Relaxed structures: P-3m1 ZrSe2(0001) on Pnnm RuSb2(010)

3 cells of ZrSe2(0001) on 2 of RuSb2(010), with [01-10] along [001]; the film is strained by +4.7% and −2.6% in the plane and +0.0% along its normal. The learned potential PET-MAD placed the film on the substrate, for up to three pairs of terminations. DFT then relaxed up to 6 Å on each side of the interface, with the rest of the substrate held and the rest of the film rigid, and the same atoms of each slab alone.

The interface (14 Ru, 28 Sb, 24 Se and 12 Zr atoms), relaxed in r2SCAN+rVV10:
78
Lattice="-6.4025 0 0 -3.2012 -5.9599 0 0 0 60.48" pbc="T T F"
Sb -4.803 -1.86 7.512
Sb -1.602 -1.86 7.512
Ru -6.401 -0.085 8.651
Ru -3.2 -0.085 8.651
Sb -8 -4.083 9.427
Sb -4.799 -4.083 9.427
Sb -6.404 -1.098 10.955
Sb -3.203 -1.098 10.955
Ru -8.006 -2.99 11.869
Ru -4.805 -2.99 11.869
Sb -6.403 -4.875 12.821
Sb -3.201 -4.875 12.821
Sb -4.802 -1.895 14.273
Sb -1.601 -1.895 14.273
Ru -3.201 0 15.221
Ru 0 0 15.221
Sb -8.003 -4.065 16.169
Sb -4.802 -4.065 16.169
Sb -6.403 -1.085 17.622
Sb -3.201 -1.085 17.622
Ru -4.802 -2.98 18.57
Ru -1.601 -2.98 18.57
Sb -6.403 -4.875 19.517
Sb -3.201 -4.875 19.517
Sb -4.802 -1.895 20.97
Sb -1.601 -1.895 20.97
Ru -3.201 0 21.918
Ru 0 0 21.918
Sb -8.003 -4.065 22.866
Sb -4.802 -4.065 22.866
Sb -6.403 -1.085 24.318
Sb -3.201 -1.085 24.318
Ru -4.811 -2.97 25.275
Ru -1.605 -2.967 25.293
Sb -6.417 -4.868 26.189
Sb -3.204 -4.861 26.199
Sb -4.802 -1.729 27.568
Sb -1.625 -1.833 27.68
Ru -6.437 -5.878 28.579
Ru -3.225 -5.894 28.567
Sb -4.818 -4.002 29.223
Sb -8.019 -4.006 29.526
Se -6.732 -5.94 31.449
Se -6.754 -1.321 31.375
Se -3.93 -3.549 31.725
Zr -7.827 -3.598 32.541
Zr -4.775 -5.669 33.255
Zr -4.804 -1.528 33.273
Se -8.894 -5.397 34.544
Se -5.906 -3.612 34.528
Se -2.492 -1.764 34.552
Se -6.764 -5.603 37.623
Se -3.563 -3.616 37.623
Se -6.764 -1.629 37.623
Zr -4.603 -5.601 39.175
Zr -7.804 -3.615 39.175
Zr -4.603 -1.628 39.175
Se -8.845 -5.602 40.727
Se -5.643 -3.615 40.727
Se -2.442 -1.629 40.727
Se -6.764 -5.603 43.813
Se -3.563 -3.616 43.813
Se -6.764 -1.629 43.813
Zr -4.603 -5.601 45.366
Zr -7.804 -3.615 45.366
Zr -4.603 -1.628 45.366
Se -8.845 -5.602 46.917
Se -5.643 -3.615 46.917
Se -2.442 -1.629 46.917
Se -6.661 -5.589 49.927
Se -3.46 -3.602 49.927
Se -6.661 -1.616 49.927
Zr -4.498 -5.599 51.47
Zr -7.699 -3.613 51.47
Zr -4.498 -1.626 51.47
Se -8.726 -5.593 53.016
Se -5.525 -3.606 53.016
Se -2.324 -1.62 53.016

The strained slab of P-3m1 ZrSe2(0001) alone (24 Se and 12 Zr atoms), relaxed in r2SCAN+rVV10:
36
Lattice="-6.4025 0 0 -3.2012 -5.9599 0 0 0 34.56" pbc="T T F"
Se -6.968 -5.657 6.531
Se -3.767 -3.67 6.532
Se -6.969 -1.682 6.532
Zr -4.79 -5.662 8.077
Zr -7.991 -3.675 8.076
Zr -4.789 -1.69 8.076
Se -9.026 -5.656 9.619
Se -5.826 -3.67 9.618
Se -2.624 -1.683 9.619
Se -6.835 -5.659 12.636
Se -3.634 -3.672 12.636
Se -6.835 -1.686 12.636
Zr -4.674 -5.658 14.188
Zr -7.875 -3.671 14.188
Zr -4.674 -1.685 14.188
Se -8.916 -5.659 15.74
Se -5.714 -3.672 15.74
Se -2.513 -1.685 15.74
Se -6.835 -5.659 18.826
Se -3.634 -3.672 18.826
Se -6.835 -1.686 18.826
Zr -4.674 -5.658 20.379
Zr -7.875 -3.671 20.379
Zr -4.674 -1.685 20.379
Se -8.916 -5.659 21.93
Se -5.714 -3.672 21.93
Se -2.513 -1.685 21.93
Se -6.732 -5.646 24.94
Se -3.531 -3.659 24.94
Se -6.732 -1.672 24.94
Zr -4.569 -5.656 26.483
Zr -7.77 -3.669 26.483
Zr -4.569 -1.682 26.483
Se -8.797 -5.649 28.029
Se -5.596 -3.663 28.029
Se -2.395 -1.676 28.029
